Relaxed point defects in NiMgK2Si2O7 (P312)

Each is one defect in a periodic cell, named by the atoms that it adds and removes. Nearby atoms may have rearranged, and its site needn't be the most stable one. Unless it was free, the lattice is the bulk crystal's, which may come from another functional.

One O vacancy (K16Mg8Ni8O55Si16, net moment 16 μB), relaxed in r2SCAN+U:
103
Lattice="5.0653 8.7733 0 5.0653 -8.7733 0 0 0 -13.159" pbc="T T T"
Mg 7.601 1.468 -13.151
Ni 5.078 2.926 -13.151
Mg 5.089 5.84 -13.15
Ni 5.035 -5.825 -13.135
Ni 2.54 -1.474 -13.148
O 4.281 -7.407 -11.96
O 6.781 -5.747 -11.957
O 1.77 -3.039 -11.971
O 6.778 -3.025 -11.966
O 4.302 -1.386 -11.975
O 1.59 0.003 -11.962
O 6.654 -0.001 -11.969
O 4.274 1.354 -11.965
O 6.813 3.013 -11.97
O 4.096 4.391 -11.967
O 4.291 7.402 -11.961
Si 2.658 -4.409 -11.625
Si 7.586 -4.385 -11.563
Si 0.012 0 -11.562
Si 5.076 -0.008 -11.568
O 2.58 -4.402 -9.869
O 7.592 -4.381 -9.869
K 5.075 -2.926 -9.85
K 2.545 -1.478 -9.877
K 7.619 -1.464 -9.866
O 0.014 0.001 -9.867
O 5.075 -0.014 -9.873
K 2.553 1.457 -9.868
K 7.607 1.468 -9.874
K 5.092 2.932 -9.886
K 5.098 5.832 -9.883
K 5.077 -5.865 -9.832
Si 2.556 -4.393 -8.18
Si 0.015 -0.005 -8.171
Si 5.079 -0.004 -8.176
Si 2.546 4.387 -8.172
O 3.338 -5.762 -7.758
O 6.033 -4.384 -7.766
O 3.344 -3.024 -7.766
O 0.801 -1.375 -7.775
O 5.866 -1.373 -7.775
O 3.5 0.001 -7.776
O 8.567 0.001 -7.772
O 0.808 1.36 -7.769
O 5.873 1.362 -7.78
O 3.333 3.016 -7.779
O 6.04 4.387 -7.775
O 3.343 5.75 -7.775
Ni 5.078 -5.851 -6.57
Mg 5.078 -2.926 -6.578
Ni 2.547 -1.466 -6.58
Ni 7.614 -1.464 -6.58
Mg 2.548 1.461 -6.581
Mg 7.613 1.462 -6.579
Ni 5.082 2.925 -6.585
Mg 5.084 5.845 -6.582
O 4.286 -7.41 -5.38
O 4.128 -4.383 -5.379
O 1.754 -3.022 -5.381
O 6.819 -3.021 -5.385
O 4.294 -1.368 -5.385
O 1.594 0.003 -5.383
O 6.658 0.005 -5.387
O 4.286 1.369 -5.394
O 1.762 3.016 -5.382
O 6.826 3.016 -5.378
O 4.125 4.39 -5.384
O 4.295 7.401 -5.386
Si 2.548 -4.387 -4.983
Si 0.015 -0.002 -4.984
Si 5.078 0.004 -4.991
Si 2.547 4.386 -4.984
K 5.08 -5.851 -3.282
O 2.554 -4.383 -3.284
K 5.079 -2.923 -3.311
K 2.545 -1.462 -3.287
K 7.615 -1.46 -3.294
O 0.013 -0.005 -3.287
O 5.072 0.014 -3.295
K 2.544 1.463 -3.29
K 7.611 1.463 -3.289
K 5.076 2.928 -3.291
O 2.541 4.389 -3.286
K 5.078 5.85 -3.287
Si 2.548 -4.386 -1.588
Si 0.013 0 -1.59
Si 5.075 0.014 -1.602
Si 2.54 4.389 -1.589
O 3.337 -5.757 -1.192
O 6.021 -4.371 -1.19
O 3.357 -3.027 -1.186
O 0.798 -1.372 -1.19
O 5.875 -1.353 -1.215
O 3.499 0.002 -1.194
O 8.564 0.006 -1.19
O 0.802 1.367 -1.192
O 5.868 1.375 -1.197
O 3.319 3.018 -1.186
O 6.033 4.394 -1.201
O 3.334 5.754 -1.188
Mg 5.108 -2.867 -0.065
Ni 7.62 -1.454 -0.001
Mg 2.529 1.463 -0.002
